Relaxed crystal structures

TaBeB (P-6m2), relaxed in r2SCAN:
{"group": "P-6m2", "cell": {"a": 3.246, "c": 3.245}, "sites": [["Ta", "1a", 0, 0, 0], ["Be", "1d", "1/3", "2/3", 0.5], ["B", "1f", "2/3", "1/3", 0.5]]}

TaBeB (P63/mmc), relaxed in r2SCAN:
{"group": "P6_3/mmc", "cell": {"a": 3.243, "c": 6.5}, "sites": [["Ta", "2a", 0, 0, 0], ["Be", "2c", "1/3", "2/3", 0.25], ["B", "2d", "1/3", "2/3", 0.75]]}

ZrNbB4 (P6/mmm), relaxed in r2SCAN:
{"group": "P6/mmm", "cell": {"a": 3.133, "c": 6.862}, "sites": [["Zr", "1a", 0, 0, 0], ["Nb", "1b", 0, 0, 0.5], ["B", "4h", "1/3", "2/3", 0.2584]]}

YZrB4 (P6/mmm), relaxed in r2SCAN:
{"group": "P6/mmm", "cell": {"a": 3.219, "c": 7.451}, "sites": [["Zr", "1a", 0, 0, 0], ["Y", "1b", 0, 0, 0.5], ["B", "4h", "1/3", "2/3", 0.2351]]}

OsB (P-6m2), relaxed in r2SCAN:
{"group": "P-6m2", "cell": {"a": 2.883, "c": 2.866}, "sites": [["Os", "1a", 0, 0, 0], ["B", "1d", "1/3", "2/3", 0.5]]}
